Relaxed crystal structures

Ga2AlB3 (P63/mmc), relaxed in r2SCAN:
{"group": "P6_3/mmc", "cell": {"a": 2.984, "c": 17.961}, "sites": [["Ga", "4f", "1/3", "2/3", 0.1198], ["Al", "2a", 0, 0, 0], ["B", "2c", "1/3", "2/3", 0.25], ["B", "4f", "1/3", "2/3", 0.706]]}

Ga2AlB3 (P-3m1), relaxed in r2SCAN:
{"group": "P-3m1", "cell": {"a": 3.007, "c": 17.38}, "sites": [["B", "2d", "1/3", "2/3", -0.0002], ["Al", "2c", 0, 0, 0.0956], ["B", "2d", "1/3", "2/3", 0.1842], ["B", "2d", "1/3", "2/3", 0.8152], ["Ga", "2c", 0, 0, 0.295], ["Ga", "2d", "1/3", "2/3", 0.4322]]}

Ga2AlB3 (P-3), relaxed in r2SCAN:
{"group": "P-3", "cell": {"a": 4.921, "c": 41.855}, "sites": [["B", "6g", -0.1175, 0.119, 0.0325], ["B", "6g", 0.1955, -0.1963, 0.0072], ["B", "6g", -0.214, 0.2163, 0.0671], ["B", "6g", -0.1341, 0.1399, 0.1068], ["B", "6g", -0.5314, 0.5275, 0.0926], ["B", "6g", -0.457, 0.4464, 0.132], ["Al", "6g", 0.6601, -0.0144, 0.1796], ["Al", "2c", 0, 0, 0.2355], ["Al", "2d", "1/3", "2/3", 0.2338], ["Al", "2d", "2/3", "1/3", 0.2323], ["Ga", "6g", 0.338, 0.0012, 0.2902], ["Ga", "6g", 0.6657, -0.0008, 0.3488], ["Ga", "2c", 0, 0, 0.4082], ["Ga", "2d", "1/3", "2/3", 0.4106], ["Ga", "2d", "2/3", "1/3", 0.41], ["Ga", "6g", 0.3325, 0.0003, 0.4701]]}

Ga2AlB3 (P21/m), relaxed in r2SCAN:
{"group": "P2_1/m", "cell": {"a": 5.145, "b": 2.99, "c": 56.464, "beta": 84.85}, "sites": [["B", "2e", 0.5809, 0.25, 0.0002], ["B", "2e", 0.919, 0.25, 0.0002], ["Al", "2e", 0.2244, 0.25, 0.0265], ["B", "2e", 0.5296, 0.25, 0.0552], ["B", "2e", 0.8641, 0.25, 0.0552], ["B", "2e", 0.3635, 0.75, 0.0559], ["B", "2e", 0.0291, 0.75, 0.0559], ["Al", "2e", 0.1676, 0.25, 0.0849], ["Al", "2e", 0.67, 0.75, 0.0822], ["B", "2e", 0.4734, 0.25, 0.1114], ["B", "2e", 0.809, 0.25, 0.1112], ["B", "2e", 0.3082, 0.75, 0.112], ["B", "2e", -0.0271, 0.75, 0.1122], ["Al", "2e", 0.6118, 0.75, 0.14], ["B", "2e", 0.417, 0.25, 0.1689], ["B", "2e", 0.7525, 0.25, 0.1691], ["B", "2e", 0.2526, 0.75, 0.1688], ["B", "2e", -0.0817, 0.75, 0.1683], ["Al", "2e", 0.0591, 0.25, 0.1959], ["Al", "2e", 0.5576, 0.75, 0.1973], ["B", "2e", 0.6988, 0.25, 0.2246], ["B", "2e", 0.8665, -0.25, 0.2233], ["B", "2e", 0.3648, 1.25, 0.2237], ["B", "2e", 0.198, 0.75, 0.224], ["Ga", "2e", 0.3321, 0.25, 0.2616], ["Ga", "2e", 0.8373, 0.75, 0.2614], ["Ga", "2e", 0.4545, -0.25, 0.3006], ["Ga", "2e", -0.0482, 1.25, 0.3015], ["Ga", "2e", 0.9059, 0.25, 0.3491], ["Ga", "2e", 0.4064, 0.75, 0.3483], ["Ga", "2e", 0.5286, 0.25, 0.3889], ["Ga", "2e", 1.0345, 0.75, 0.389], ["Ga", "2e", 0.4862, 0.25, 0.4358], ["Ga", "2e", -0.0163, 0.75, 0.4358], ["Ga", "2e", 0.7738, 0.25, 0.4767], ["Ga", "2e", 0.2744, 0.75, 0.4763]]}

Al3B8 (Immm), relaxed in r2SCAN:
{"group": "Immm", "cell": {"a": 5.152, "b": 2.996, "c": 12.708}, "sites": [["Al", "2a", 0, 0, 0], ["Al", "4i", 0, 0, 0.256], ["B", "8m", 0.3327, 0, 0.1243], ["B", "8m", 0.3327, 0, 0.3724]]}

Ga2AlB3 (P-3), relaxed in r2SCAN:
{"group": "P-3", "cell": {"a": 5.192, "c": 36.591}, "sites": [["Al", "2d", "1/3", "2/3", 0.0002], ["B", "6g", 0.3331, -0.0001, 0.0439], ["B", "6g", 0.6668, -0.0001, 0.0438], ["Al", "2c", 0, 0, 0.0861], ["Al", "2d", "1/3", "2/3", 0.0889], ["Al", "2d", "2/3", "1/3", 0.0876], ["B", "6g", 0.333, -0.0004, 0.1305], ["B", "6g", 0.6666, -0.0003, 0.1309], ["Al", "2c", 0, 0, 0.1758], ["Al", "2d", "2/3", "1/3", 0.1761], ["B", "6g", 0.333, -0.0043, 0.2154], ["B", "6g", 0.6647, -0.002, 0.2161], ["Ga", "6g", 0.3408, 0.086, 0.2726], ["Ga", "6g", 0.663, -0.0872, 0.3332], ["Ga", "6g", 0.6716, 0.0119, 0.4041], ["Ga", "2c", 0, 0, 0.4649], ["Ga", "2d", "1/3", "2/3", 0.463], ["Ga", "2d", "2/3", "1/3", 0.4661]]}

Ga2AlB3 (P-1), relaxed in r2SCAN:
{"group": "P-1", "cell": {"a": 5.214, "b": 5.158, "c": 39.459, "alpha": 89.92, "beta": 86.47, "gamma": 120.4}, "sites": [["Al", "2i", 0.3329, 0.6659, 0.0002], ["B", "2i", 0.3073, -0.0131, 0.0408], ["B", "2i", -0.0256, 0.3203, 0.0407], ["B", "2i", 0.6408, 0.654, 0.0408], ["B", "2i", 0.6401, -0.0133, 0.0409], ["B", "2i", -0.0263, 0.6539, 0.0409], ["B", "2i", 0.3065, 0.3202, 0.0408], ["Al", "2i", -0.0508, -0.0256, 0.0802], ["Al", "2i", 0.2809, 0.6398, 0.0827], ["Al", "2i", 0.615, 0.3069, 0.0815], ["B", "2i", 0.2567, -0.0395, 0.1217], ["B", "2i", -0.0763, 0.2938, 0.1217], ["B", "2i", 0.5902, 0.6276, 0.1217], ["B", "2i", 0.5893, -0.0399, 0.1217], ["B", "2i", -0.0768, 0.6274, 0.1217], ["B", "2i", 0.2559, 0.2939, 0.1217], ["Al", "2i", -0.1015, -0.0522, 0.1638], ["Al", "2i", 0.5647, 0.2796, 0.164], ["B", "2i", 0.2096, -0.066, 0.2019], ["B", "2i", -0.122, 0.2699, 0.2018], ["B", "2i", 0.5433, 0.6018, 0.2019], ["B", "2i", 0.5371, -0.0699, 0.2005], ["B", "2i", -0.123, 0.6011, 0.2006], ["B", "2i", 0.2079, 0.2713, 0.2006], ["Ga", "2i", 0.1734, 0.1651, 0.2545], ["Ga", "2i", 0.5908, 0.9993, 0.2545], ["Ga", "2i", 0.1525, 0.5697, 0.2906], ["Ga", "2i", 0.7575, 0.5828, 0.2546], ["Ga", "2i", 0.3428, 0.5505, 0.3487], ["Ga", "2i", 0.8354, 0.5512, 0.3462], ["Ga", "2i", 0.3052, 1.0243, 0.3759], ["Ga", "2i", 0.8223, 1.0585, 0.3759], ["Ga", "2i", 0.2912, 0.0275, 0.4405], ["Ga", "2i", 0.7834, 0.0116, 0.4405], ["Ga", "2i", 0.2644, 0.5106, 0.4675], ["Ga", "2i", 0.7647, 0.5106, 0.468]]}

Ga2AlB3 (P-1), relaxed in r2SCAN:
{"group": "P-1", "cell": {"a": 4.441, "b": 4.439, "c": 43.637, "alpha": 91.37, "beta": 88.65, "gamma": 86.1}, "sites": [["B", "2i", 0.1253, 0.8801, 0.0098], ["B", "2i", 0.6196, 0.3746, 0.0098], ["B", "2i", 0.109, 0.8836, 0.0496], ["B", "2i", 0.6158, 0.3906, 0.0496], ["B", "2i", 0.3575, 0.6421, 0.0692], ["B", "2i", 0.8574, 0.142, 0.0692], ["B", "2i", 0.3475, 0.6519, 0.1087], ["B", "2i", 0.8474, 0.1517, 0.1086], ["B", "2i", 0.0861, 0.9009, 0.1281], ["B", "2i", 0.5989, 0.4124, 0.1281], ["B", "2i", 0.09, 0.9246, 0.1678], ["B", "2i", 0.5751, 0.4083, 0.1678], ["B", "2i", 0.3277, 0.6712, 0.1869], ["B", "2i", 0.8277, 0.1713, 0.1872], ["B", "2i", 0.3177, 0.6811, 0.2266], ["B", "2i", 0.8176, 0.1812, 0.2272], ["B", "2i", 0.0684, 0.9386, 0.2455], ["B", "2i", 0.5575, 0.433, 0.2455], ["Al", "2i", 0.6221, 0.8773, 0.0319], ["Al", "2i", 0.1118, 0.3878, 0.0318], ["Al", "2i", 0.3521, 0.1472, 0.0894], ["Al", "2i", 0.5877, 0.9114, 0.1476], ["Al", "2i", 0.0875, 0.4115, 0.1476], ["Al", "2i", 0.8233, 0.6757, 0.2049], ["Ga", "2i", 0.5342, 0.9538, 0.2626], ["Ga", "2i", 0.0832, 0.4264, 0.2626], ["Ga", "2i", -0.0086, 0.9448, 0.2984], ["Ga", "2i", 0.6085, 0.4536, 0.2985], ["Ga", "2i", 0.0394, 0.881, 0.3536], ["Ga", "2i", 0.5323, 0.5451, 0.3536], ["Ga", "2i", 0.5337, 0.0548, 0.3859], ["Ga", "2i", 0.0223, 0.3876, 0.3859], ["Ga", "2i", 0.513, 0.9016, 0.4401], ["Ga", "2i", 0.0163, 0.5682, 0.4401], ["Ga", "2i", 0.0091, 0.0767, 0.4729], ["Ga", "2i", 0.5043, 0.4096, 0.4729]]}

Ga2AlB3 (Immm), relaxed in r2SCAN:
{"group": "Immm", "cell": {"a": 8.659, "b": 8.892, "c": 9.023}, "sites": [["B", "8l", 0, 0.0982, 0.1592], ["B", "8m", 0.1668, 0, 0.0974], ["B", "8n", 0.1007, 0.1605, 0], ["Al", "8l", 0, 0.2322, 0.3532], ["Ga", "8m", 0.3587, 0, 0.2356], ["Ga", "8n", 0.2284, 0.3632, 0]]}

Ga2AlB3 (P-3), relaxed in r2SCAN:
{"group": "P-3", "cell": {"a": 4.918, "c": 41.752}, "sites": [["B", "6g", -0.1195, 0.117, 0.0326], ["B", "6g", 0.1967, -0.1953, 0.0073], ["B", "6g", -0.2166, 0.2137, 0.0673], ["B", "6g", -0.1428, 0.1309, 0.1071], ["B", "6g", -0.5251, 0.5339, 0.0928], ["B", "6g", -0.4354, 0.4667, 0.1324], ["Ga", "6g", 0.3013, -0.036, 0.1793], ["Ga", "6g", 0.3371, 0.3296, 0.2366], ["Ga", "6g", 0.3365, 0.3379, 0.3021], ["Ga", "6g", 0.3332, 0.0002, 0.3608], ["Al", "2c", 0, 0, 0.417], ["Al", "2d", "1/3", "2/3", 0.4171], ["Al", "2d", "2/3", "1/3", 0.4172], ["Al", "6g", 0.6661, 0, 0.4724]]}

Ga2AlB3 (P-1), no spin, relaxed in r2SCAN:
{"group": "P-1", "cell": {"a": 4.45, "b": 4.441, "c": 43.614, "alpha": 91.4, "beta": 88.55, "gamma": 85.89}, "sites": [["B", "2i", 0.1261, 0.887, 0.0102], ["B", "2i", 0.6129, 0.3738, 0.0102], ["B", "2i", 0.1203, 0.8827, 0.0492], ["B", "2i", 0.6171, 0.3795, 0.0493], ["B", "2i", 0.3601, 0.6355, 0.069], ["B", "2i", 0.8643, 0.1397, 0.0689], ["B", "2i", 0.3561, 0.6508, 0.1088], ["B", "2i", 0.8493, 0.1441, 0.1087], ["B", "2i", 0.0945, 0.9009, 0.1284], ["B", "2i", 0.6002, 0.4055, 0.1284], ["B", "2i", 0.0927, 0.919, 0.1681], ["B", "2i", 0.5826, 0.4076, 0.1681], ["B", "2i", 0.3327, 0.6689, 0.1874], ["B", "2i", 0.8319, 0.1682, 0.1876], ["B", "2i", 0.3223, 0.679, 0.2269], ["B", "2i", 0.8217, 0.1787, 0.2276], ["B", "2i", 0.0727, 0.9366, 0.2459], ["B", "2i", 0.5612, 0.4308, 0.2459], ["Al", "2i", 0.6312, 0.869, 0.0277], ["Al", "2i", 0.3532, 0.1464, 0.0865], ["Al", "2i", 0.8636, 0.6363, 0.0862], ["Al", "2i", 0.5867, 0.9142, 0.15], ["Al", "2i", 0.0973, 0.4036, 0.15], ["Al", "2i", 0.8277, 0.6731, 0.2059], ["Ga", "2i", 0.537, 0.9526, 0.263], ["Ga", "2i", 0.0876, 0.4239, 0.2629], ["Ga", "2i", -0.007, 0.942, 0.2986], ["Ga", "2i", 0.6131, 0.453, 0.2987], ["Ga", "2i", 0.0419, 0.8797, 0.3538], ["Ga", "2i", 0.5347, 0.5443, 0.3538], ["Ga", "2i", 0.5358, 0.0543, 0.386], ["Ga", "2i", 0.0241, 0.3864, 0.386], ["Ga", "2i", 0.514, 0.9008, 0.4401], ["Ga", "2i", 0.0173, 0.568, 0.4402], ["Ga", "2i", 0.0099, 0.0767, 0.4729], ["Ga", "2i", 0.5047, 0.409, 0.4729]]}

Ga2AlB3 (P-1), relaxed in r2SCAN:
{"group": "P-1", "cell": {"a": 5.214, "b": 5.166, "c": 39.03, "alpha": 87.17, "beta": 88.92, "gamma": 120.27}, "sites": [["Al", "2i", 0.3325, 0.665, 0.0013], ["B", "2i", 0.3159, -0.0218, 0.0404], ["B", "2i", -0.0195, 0.3106, 0.0406], ["B", "2i", 0.6484, 0.6427, 0.0404], ["B", "2i", 0.6467, -0.0218, 0.0403], ["B", "2i", -0.0211, 0.6431, 0.0402], ["B", "2i", 0.3147, 0.3104, 0.0404], ["Al", "2i", -0.0351, -0.046, 0.0791], ["Al", "2i", 0.6301, 0.286, 0.0805], ["B", "2i", 0.28, -0.0732, 0.1216], ["B", "2i", -0.0524, 0.2611, 0.1215], ["B", "2i", 0.6136, 0.5944, 0.1216], ["B", "2i", 0.6129, -0.073, 0.1221], ["B", "2i", -0.0536, 0.5941, 0.1222], ["B", "2i", 0.2793, 0.2604, 0.1222], ["Al", "2i", -0.0716, -0.0968, 0.1634], ["Al", "2i", 0.5942, 0.2362, 0.1636], ["Al", "2i", 0.2623, 0.5706, 0.1621], ["B", "2i", 0.2446, -0.1201, 0.2021], ["B", "2i", -0.0861, 0.2154, 0.2013], ["B", "2i", 0.5767, 0.5472, 0.2015], ["B", "2i", 0.5775, -0.1206, 0.2026], ["B", "2i", -0.0886, 0.5466, 0.2025], ["B", "2i", 0.2442, 0.2138, 0.2022], ["Ga", "2i", 0.2144, -0.0919, 0.2584], ["Ga", "2i", 0.825, 0.1684, 0.2564], ["Ga", "2i", 0.6109, 0.5559, 0.2569], ["Ga", "2i", 0.688, 0.8604, 0.3296], ["Ga", "2i", 0.1786, 0.8428, 0.3291], ["Ga", "2i", 0.196, 0.372, 0.3055], ["Ga", "2i", 0.4118, 0.8348, 0.39], ["Ga", "2i", -0.1064, 0.796, 0.3903], ["Ga", "2i", 0.1558, 0.2959, 0.4217], ["Ga", "2i", 0.6548, 0.2946, 0.4251], ["Ga", "2i", -0.1298, 0.2576, 0.4839], ["Ga", "2i", 0.3701, 0.2619, 0.4834]]}

Ga25Al12B36 (P-1), no spin, relaxed in r2SCAN:
{"group": "P-1", "cell": {"a": 5.223, "b": 5.173, "c": 39.611, "alpha": 89.89, "beta": 86.42, "gamma": 120.3}, "sites": [["Ga", "1a", 0, 0, 0], ["Al", "2i", 0.3322, 0.6663, 0.0015], ["B", "2i", 0.3075, -0.0146, 0.0412], ["B", "2i", -0.0269, 0.3209, 0.0412], ["B", "2i", 0.6376, 0.6512, 0.0412], ["B", "2i", 0.6368, -0.0148, 0.0415], ["B", "2i", -0.0271, 0.6512, 0.0415], ["B", "2i", 0.3069, 0.321, 0.0415], ["Al", "2i", -0.0535, -0.0275, 0.0818], ["Al", "2i", 0.6128, 0.3049, 0.0816], ["B", "2i", 0.2539, -0.0419, 0.1224], ["B", "2i", -0.0796, 0.2911, 0.1224], ["B", "2i", 0.5876, 0.6249, 0.1224], ["B", "2i", 0.5872, -0.042, 0.1219], ["B", "2i", -0.0795, 0.6248, 0.1219], ["B", "2i", 0.2538, 0.2915, 0.1219], ["Al", "2i", -0.1057, -0.0559, 0.1634], ["Al", "2i", 0.561, 0.2777, 0.1634], ["Al", "2i", 0.2285, 0.6113, 0.1619], ["B", "2i", 0.2035, -0.0691, 0.2018], ["B", "2i", -0.1298, 0.2647, 0.2018], ["B", "2i", 0.5366, 0.5978, 0.2017], ["B", "2i", 0.5352, -0.07, 0.2007], ["B", "2i", -0.1287, 0.5983, 0.2007], ["B", "2i", 0.2035, 0.2663, 0.2007], ["Ga", "2i", 0.1674, 0.183, 0.2552], ["Ga", "2i", 0.5673, 0.9818, 0.2552], ["Ga", "2i", 0.1488, 0.5697, 0.2926], ["Ga", "2i", 0.7706, 0.5826, 0.2553], ["Ga", "2i", 0.3439, 0.5512, 0.35], ["Ga", "2i", 0.8348, 0.5511, 0.3477], ["Ga", "2i", 0.3058, 0.0229, 0.3767], ["Ga", "2i", 0.8244, 0.06, 0.3767], ["Ga", "2i", 0.2911, 0.0277, 0.4411], ["Ga", "2i", 0.7834, 0.0123, 0.4411], ["Ga", "2i", 0.2643, 0.5107, 0.4677], ["Ga", "2i", 0.7647, 0.5107, 0.4681]]}

Ga2AlB3 (P-3), relaxed in r2SCAN:
{"group": "P-3", "cell": {"a": 5.203, "c": 39.538}, "sites": [["Al", "2d", "1/3", "2/3", 0.0014], ["B", "6g", 0.3344, 0.0012, 0.0398], ["B", "6g", 0.6669, 0.0011, 0.0396], ["Al", "2c", 0, 0, 0.078], ["Al", "2d", "2/3", "1/3", 0.0794], ["B", "6g", 0.3332, -0.0007, 0.1196], ["B", "6g", 0.6663, -0.0005, 0.12], ["Al", "2c", 0, 0, 0.1607], ["Al", "2d", "2/3", "1/3", 0.161], ["Al", "2d", "1/3", "2/3", 0.1597], ["B", "6g", 0.3323, -0.0003, 0.1982], ["B", "6g", 0.6664, -0.0002, 0.1994], ["Ga", "6g", 0.4041, -0.0001, 0.2524], ["Ga", "2c", 0, 0, 0.2889], ["Ga", "2c", 0, 0, 0.3509], ["Ga", "6g", 0.5014, 0, 0.3769], ["Ga", "6g", 0.5, 0, 0.4424], ["Ga", "2c", 0, 0, 0.4686]]}

Ga2AlB3 (P-1), relaxed in r2SCAN:
{"group": "P-1", "cell": {"a": 5.216, "b": 5.173, "c": 32.624, "alpha": 92.32, "beta": 87.85, "gamma": 120.3}, "sites": [["B", "2i", 0.3333, 0.0001, -0.0003], ["B", "2i", 0.0006, 0.3325, -0.0003], ["B", "2i", 0.6683, 0.667, -0.0004], ["Al", "2i", -0.0066, 0.0098, 0.0482], ["Al", "2i", 0.6595, 0.3414, 0.0464], ["B", "2i", 0.32, 0.0188, 0.0979], ["B", "2i", -0.0139, 0.3519, 0.0979], ["B", "2i", 0.653, 0.6849, 0.0979], ["B", "2i", 0.6523, 0.0183, 0.0971], ["B", "2i", -0.0139, 0.6847, 0.0972], ["B", "2i", 0.3197, 0.3522, 0.0971], ["Al", "2i", -0.0205, 0.0275, 0.1474], ["Al", "2i", 0.646, 0.3607, 0.1472], ["Al", "2i", 0.3131, 0.6938, 0.1454], ["B", "2i", 0.3068, 0.036, 0.194], ["B", "2i", -0.0264, 0.3697, 0.194], ["B", "2i", 0.6398, 0.7027, 0.1939], ["B", "2i", 0.6382, 0.0342, 0.1926], ["B", "2i", -0.0261, 0.702, 0.1926], ["B", "2i", 0.3063, 0.3705, 0.1926], ["Ga", "2i", 0.2966, 0.3117, 0.2586], ["Ga", "2i", 0.6939, 0.1082, 0.2586], ["Ga", "2i", 0.9001, 0.7099, 0.2589], ["Ga", "2i", 0.2951, 0.7181, 0.3042], ["Ga", "2i", 0.5097, 0.7279, 0.3741], ["Ga", "2i", -0.0004, 0.726, 0.3707], ["Ga", "2i", 0.4779, 0.215, 0.406], ["Ga", "2i", -0.0031, 0.2514, 0.4057], ["Ga", "2i", 0.5131, 0.2545, 0.4839], ["Ga", "2i", 0.0047, 0.2393, 0.4835]]}

Ga2AlB3 (C2/m), relaxed in r2SCAN:
{"group": "C2/m", "cell": {"a": 5.21, "b": 8.962, "c": 25.948, "beta": 95.36}, "sites": [["Ga", "4i", 0.0271, 0, 0.2659], ["Ga", "4i", 0.0352, 0, 0.5937], ["Ga", "4i", 0.354, 0, 0.678], ["Ga", "4i", 0.4567, 0, 0.4105], ["Ga", "8j", 0.075, 0.298, 0.7343], ["Ga", "8j", 0.2421, 0.2643, 0.4511], ["Al", "4g", 0, 0.167, 0], ["Al", "4i", 0.4427, 0, 0.8771], ["Al", "8j", 0.0585, 0.1666, 0.1253], ["B", "4i", 0.0825, 0, 0.8177], ["B", "4i", 0.138, 0, 0.938], ["B", "4i", 0.1955, 0, 0.0623], ["B", "4i", 0.2522, 0, 0.1838], ["B", "8j", 0.0806, 0.334, 0.8176], ["B", "8j", 0.1376, 0.3335, 0.938], ["B", "8j", 0.1954, 0.3334, 0.0624], ["B", "8j", 0.2479, 0.1666, 0.816]]}

Ga2AlB3 (P21/m), relaxed in r2SCAN:
{"group": "P2_1/m", "cell": {"a": 5.242, "b": 3.013, "c": 17.968, "beta": 97.97}, "sites": [["Ga", "2e", 0.0358, 0.25, 0.2954], ["Ga", "2e", 0.3743, 0.25, 0.7024], ["Ga", "2e", 0.4188, 0.25, 0.3943], ["Ga", "2e", 0.7924, 0.25, 0.5028], ["Al", "2e", 0.209, 0.25, 0.9063], ["Al", "2e", 0.2913, 0.25, 0.0938], ["B", "2e", 0.5053, 0.25, 0.8228], ["B", "2e", 0.5842, 0.25, 0.0015], ["B", "2e", 0.6631, 0.25, 0.1778], ["B", "2e", 0.837, 0.25, 0.8217], ["B", "2e", 0.9161, 0.25, 0.9985], ["B", "2e", 0.9972, 0.25, 0.1749]]}

Ga2AlB3 (P-1), no spin, relaxed in r2SCAN:
{"group": "P-1", "cell": {"a": 5.216, "b": 5.202, "c": 19.254, "alpha": 84.4, "beta": 88.11, "gamma": 120.1}, "sites": [["B", "2i", 0.3333, -0.0007, 0.0012], ["B", "2i", -0.0005, 0.3329, 0.0013], ["B", "2i", 0.6658, 0.6655, 0.0013], ["Al", "2i", -0.0356, -0.0495, 0.0875], ["Al", "2i", 0.2979, 0.6173, 0.0879], ["Al", "2i", 0.6311, 0.2833, 0.088], ["B", "2i", 0.2659, -0.094, 0.1662], ["B", "2i", -0.0672, 0.2391, 0.1664], ["B", "2i", 0.5994, 0.5726, 0.1665], ["B", "2i", 0.6008, -0.0931, 0.1646], ["B", "2i", -0.0665, 0.5745, 0.1645], ["B", "2i", 0.2657, 0.2393, 0.1644], ["Ga", "2i", 0.8858, 0.4455, 0.2782], ["Ga", "2i", 0.2883, 0.2467, 0.2778], ["Ga", "2i", 0.489, 0.845, 0.2788], ["Ga", "2i", 0.866, 0.8062, 0.3547], ["Ga", "2i", 0.0409, 0.7846, 0.4761], ["Ga", "2i", 0.5112, 0.7445, 0.4644]]}
